Relaxed surfaces of Fe2CoSi (F-43m)

Miller indices refer to the conventional cell with roughly a = 5.5 Å. A slab's termination, or an adsorbate's site, needn't be the most stable one. Unless it was free, the lattice is the bulk crystal's, which may come from another functional.

A (110) slab (6 Co, 12 Fe and 6 Si atoms, net moment 29.8 μB), relaxed in PBEsol:
24
Lattice="3.9124 0 0 0 5.533 0 0 0 23.921" pbc="T T F"
Fe 1.956 1.392 7.039
Si 1.956 4.117 7.057
Fe 0 5.475 7.096
Co 0 2.796 7.158
Co 1.956 0.018 9.024
Si 0 1.383 9.015
Fe 1.956 2.756 9.036
Fe 0 4.162 9.034
Fe 0 0.013 10.996
Fe 1.956 1.39 10.979
Co 0 2.769 10.991
Si 1.956 4.159 10.975
Co 1.956 0.003 12.93
Si 0 1.393 12.946
Fe 1.956 2.779 12.925
Fe 0 4.157 12.942
Fe 1.956 1.396 14.887
Co 0 2.784 14.897
Si 1.956 4.149 14.906
Fe 0 5.523 14.885
Co 1.956 0.029 16.763
Fe 1.956 2.709 16.825
Si 0 1.351 16.864
Fe 0 4.159 16.882

A (331) slab (9 Co, 18 Fe and 9 Si atoms, net moment 45.3 μB), relaxed in PBEsol with the first 14 atoms held:
36
Lattice="3.9124 0 0 1.9562 8.5269 0 0 0 25.2469" pbc="T T F"
Fe 1.956 2.244 10.561
Fe 3.912 0.898 10.878
Si 3.912 8.078 11.195
Co 1.956 6.732 11.513
Fe 3.912 5.385 11.83
Fe 1.956 4.039 12.147
Si 3.912 2.693 12.465
Co 1.956 1.346 12.782
Fe 0 0 13.099
Fe 3.912 7.181 13.417
Si 1.956 5.834 13.734
Co 3.912 4.488 14.051
Fe 1.956 3.141 14.369
Fe 3.912 1.795 14.686
Fe 1.956 8.379 7.195
Si 3.912 7.051 7.43
Co 1.956 5.842 7.812
Fe 3.912 4.485 8.003
Fe 1.956 3.111 8.362
Si 3.912 1.801 8.636
Co 1.956 0.471 8.898
Fe 1.956 7.637 9.323
Fe 3.912 6.255 9.651
Si 1.956 4.918 9.929
Co 3.912 3.595 10.245
Si 1.956 0.458 15.02
Co 1.956 7.655 15.309
Fe 3.912 6.3 15.605
Fe 1.956 4.924 15.929
Si 3.912 3.515 16.391
Co 1.956 2.249 16.569
Fe 3.912 0.911 16.956
Fe 3.912 8.038 17.207
Si 1.956 6.744 17.549
Co 3.912 5.439 17.7
Fe 1.956 4.107 18.082

A (111) slab (4 Co, 8 Fe and 4 Si atoms, net moment 20.1 μB), relaxed in PBEsol with the first 6 atoms held:
16
Lattice="3.9124 0 0 -1.9562 3.3883 0 0 0 26.1193" pbc="T T F"
Si 1.956 1.129 11.063
Co 0 0 11.862
Fe 0 2.259 12.66
Fe 1.956 1.129 13.459
Si 0 0 14.258
Co 0 2.259 15.056
Fe 0 0 7.215
Si 0 2.259 7.924
Co 1.956 1.129 8.614
Fe 0 0 9.473
Fe 0 2.259 10.294
Fe 1.956 1.129 15.837
Fe 0 0 16.649
Si 0 2.259 17.566
Co 1.956 1.129 18.17
Fe 0 0 18.955

A (210) slab (18 Co, 36 Fe and 18 Si atoms, net moment 92.9 μB), relaxed in PBEsol:
72
Lattice="5.533 0 0 0 12.3722 0 0 0 25.2749" pbc="T T F"
Fe 0.014 0.237 7.146
Co 2.757 0.004 7.245
Fe 1.379 4.344 7.688
Si 1.373 10.564 7.711
Fe 4.178 10.571 7.697
Si 4.164 4.289 7.813
Fe 2.751 2.47 8.214
Co 0.041 2.486 8.311
Fe 0.043 8.713 8.349
Co 2.757 8.735 8.383
Fe 4.149 6.8 8.742
Si 1.394 6.859 8.886
Fe 1.39 0.626 8.958
Si 4.136 0.656 8.986
Fe 0.033 4.974 9.529
Co 2.732 4.972 9.532
Fe 2.785 11.135 9.601
Co 5.52 11.158 9.587
Si 1.381 3.08 10.142
Fe 4.129 3.093 10.105
Fe 1.378 9.292 10.178
Si 4.154 9.271 10.164
Fe 2.788 7.409 10.747
Co 5.505 7.408 10.747
Co 2.765 1.25 10.819
Fe 5.522 1.25 10.817
Fe 1.382 5.588 11.389
Si 4.145 5.557 11.379
Si 1.377 11.757 11.431
Fe 4.144 11.756 11.434
Fe 2.754 3.71 11.993
Co 5.529 3.712 11.984
Co 2.768 9.89 12.044
Fe 5.524 9.895 12.044
Fe 1.371 1.856 12.637
Si 4.143 1.856 12.637
Si 1.379 8.042 12.637
Fe 4.147 8.042 12.637
Co 2.768 6.194 13.231
Fe 5.524 6.189 13.231
Fe 2.754 0.002 13.282
Co 5.529 0 13.291
Si 1.377 4.327 13.844
Fe 4.144 4.328 13.841
Fe 1.382 10.495 13.886
Si 4.145 10.527 13.896
Co 2.765 2.462 14.456
Fe 5.522 2.462 14.458
Fe 2.788 8.674 14.528
Co 5.505 8.676 14.528
Si 1.381 0.631 15.133
Fe 1.378 6.792 15.097
Si 4.154 6.812 15.111
Fe 4.129 0.618 15.17
Fe 2.785 4.948 15.674
Co 5.52 4.926 15.687
Fe 0.033 11.11 15.746
Co 2.732 11.111 15.743
Fe 1.39 3.085 16.317
Si 4.136 3.055 16.289
Si 1.394 9.225 16.389
Fe 4.149 9.284 16.533
Co 2.757 7.348 16.892
Fe 0.043 7.371 16.926
Co 0.041 1.226 16.964
Fe 2.751 1.241 17.061
Si 4.164 11.795 17.462
Si 1.373 5.52 17.564
Fe 4.178 5.512 17.578
Fe 1.379 11.739 17.587
Co 2.757 3.708 18.03
Fe 0.014 3.474 18.129
